Relaxed surfaces of VTiAs2 (P21/m)

Miller indices refer to the conventional cell with roughly a = 5.9 Å, b = 3.5 Å, c = 6.2 Å, beta = 89.5°. A slab's termination, or an adsorbate's site, needn't be the most stable one. Unless it was free, the lattice is the bulk crystal's, which may come from another functional.

A (10-1) slab (12 As, 6 Ti and 6 V atoms), relaxed in PBEsol:
24
Lattice="3.3901 0 0 0 8.6896 0 0 0 26.5434" pbc="T T F"
As 0.848 5.355 7.448
As 0.848 1.465 7.881
Ti 2.543 3.43 8.029
V 0.848 7.735 8.315
V 2.543 0.838 9.628
As 2.543 7.149 9.924
Ti 0.848 5.233 9.978
As 2.543 3.342 10.516
As 0.848 1.09 11.582
V 0.848 3.622 12.387
Ti 2.543 7.96 12.42
As 0.848 6.04 12.512
As 2.543 2.963 14.032
Ti 0.848 1.043 14.123
V 2.543 5.381 14.156
As 2.543 7.914 14.961
As 0.848 5.661 16.028
As 0.848 1.855 16.619
Ti 2.543 3.771 16.565
V 0.848 8.165 16.916
V 2.543 1.268 18.228
Ti 0.848 5.574 18.514
As 2.543 7.538 18.662
As 2.543 3.648 19.095

A (001) slab (12 As, 6 Ti and 6 V atoms), relaxed in PBEsol:
24
Lattice="3.3901 0 0 0 6.0081 0 0 0 32.5037" pbc="T T F"
As 0.848 1.209 7.413
Ti 2.543 2.807 8.384
V 2.543 0.047 8.849
As 0.848 4.347 9.455
As 2.543 1.627 10.623
V 0.848 5.996 11.246
Ti 0.848 3.077 11.828
As 2.543 4.833 12.697
As 0.848 1.217 13.585
Ti 2.543 2.997 14.422
V 2.543 0.023 15.056
As 0.848 4.384 15.74
As 2.543 1.722 16.764
V 0.848 0.075 17.447
Ti 0.848 3.109 18.082
As 2.543 4.889 18.919
As 0.848 1.273 19.807
Ti 2.543 3.029 20.676
V 2.543 0.11 21.258
As 0.848 4.479 21.88
As 2.543 1.759 23.049
V 0.848 0.051 23.654
Ti 0.848 3.299 24.12
As 2.543 4.897 25.09

A (011) slab (16 As, 8 Ti and 8 V atoms), relaxed in PBEsol with the first 12 atoms held:
32
Lattice="6.0081 0 0 0.0489 7.0933 0 0 0 25.613" pbc="T T F"
V 0.025 0.645 11.145
Ti 2.999 4.269 11.187
Ti 3.058 1.204 11.448
V 6.032 4.828 11.49
As 1.21 2.722 12.274
As 1.722 6.329 12.307
As 4.847 1.131 13.339
As 4.384 4.617 13.306
V 0.074 6.118 14.123
Ti 2.999 2.649 14.165
Ti 3.107 6.677 14.426
V 0.023 3.207 14.468
As 4.416 0.842 7.246
As 4.871 4.395 7.415
Ti 3.178 6.008 8.24
V 5.909 2.336 8.36
Ti 3.2 2.805 8.505
V 5.917 6.517 8.612
As 1.283 4.441 9.136
As 1.667 0.893 9.259
As 4.36 6.243 10.401
As 4.844 2.757 10.46
As 1.214 1.096 15.153
As 1.746 4.703 15.212
As 4.39 2.96 16.354
As 4.823 6.505 16.477
V 0.189 4.429 17.001
Ti 2.857 1.047 17.108
V 0.148 1.517 17.253
Ti 2.928 4.938 17.373
As 1.235 6.551 18.198
As 1.641 3.01 18.367

A (101) slab (12 As, 6 Ti and 6 V atoms), relaxed in PBEsol:
24
Lattice="3.3901 0 0 0 8.6217 0 0 0 26.511" pbc="T T F"
As 0.848 7.756 7.292
As 0.848 2.78 7.842
V 2.543 0.828 8.093
Ti 0.848 5.336 8.148
Ti 2.543 3.432 9.715
V 0.848 7.834 9.755
As 2.543 5.938 9.964
As 2.543 0.861 10.471
As 0.848 3.385 11.66
As 0.848 6.898 12.254
Ti 0.848 0.799 12.383
V 2.543 5.01 12.437
V 0.848 3.296 14.074
Ti 2.543 7.506 14.128
As 2.543 1.407 14.257
As 2.543 4.92 14.851
As 0.848 7.444 16.04
As 0.848 2.367 16.547
V 2.543 0.471 16.756
Ti 0.848 4.873 16.796
Ti 2.543 2.97 18.363
V 0.848 7.477 18.418
As 2.543 5.526 18.669
As 2.543 0.55 19.219
